CsLu2Br7 (Cmmm)

CsLu2Br7 was built from CsY2F7 (Cmmm; itself a constructed crystal) by replacing F by Br, then replacing Y by Lu.

How was it computed?
We optimised the atoms and lattice with plane-wave r2SCAN in VASP, keeping the symmetry. For comparison we relaxed it with the hybrid HSE06 (VASP) and PBEsol (GPAW).

Computing times, on virtual CPUs of a shared Intel Xeon server
Method | k-points | One run
r2SCAN (VASP) | 3×3×5 | not given
PBEsol (GPAW) | 3×3×5 | 3.5 min on 2 CPUs
LAK (VASP) | 3×3×5 | not given
mBEEF (VASP) | 3×3×5 | not given
HSE06 (VASP) | 2×2×3 | not given
One run is the wall time to compute the 10-atom cell from scratch, at fixed geometry with those k-points, plus any analysis of its bands, orbitals and charges, which differs between methods. Semilocal runs correct the energies, forces and stresses of HSE06 (VASP) for a coarse k-mesh, and a single run's time leaves them out.

The formation energy's elemental references include the Br2 molecule. The HSE06 k-mesh is coarse, which can put its gap about 0.05 eV off.

Where are the atoms?
{"space_group": "Cmmm (No. 65)", "abc_angstrom": [8.84, 14.368, 5.497], "angles": [90, 90, 90], "sites": [["Br", "2c", 0, 0.5, 0.5], ["Br", "4i", 0, 0.2972, 0], ["Br", "8q", 0.1889, 0.1409, 0.5], ["Lu", "4j", 0, 0.3027, 0.5], ["Cs", "2a", 0, 0, 0]]}

What does the calculation predict?
Property | Method and value
Band gap (eV) | r2SCAN gives 3.57, HSE06 gives 4.34, PBEsol gives 3.01
Formation energy (eV/atom) | r2SCAN gives −2.166, HSE06 gives −2.036, PBEsol gives −1.952
Volume per atom (Å³) | r2SCAN gives 34.91, HSE06 gives 35.36, PBEsol gives 33.72
Bulk modulus (GPa) | r2SCAN gives 31, PBEsol gives 31
Harmonic-mean electron mass (m_e) | r2SCAN gives 0.837, HSE06 gives 0.793, PBEsol gives 0.779

In r2SCAN the gap is nearly direct; the valence edge is mainly Br p; the conduction edge is mainly Lu d.

What is known of its stability?
At 0 K, PBEsol finds no imaginary vibration at the zone centre, though the machine-learned potential PET-OMat-S finds a vibration that is very soft or unstable.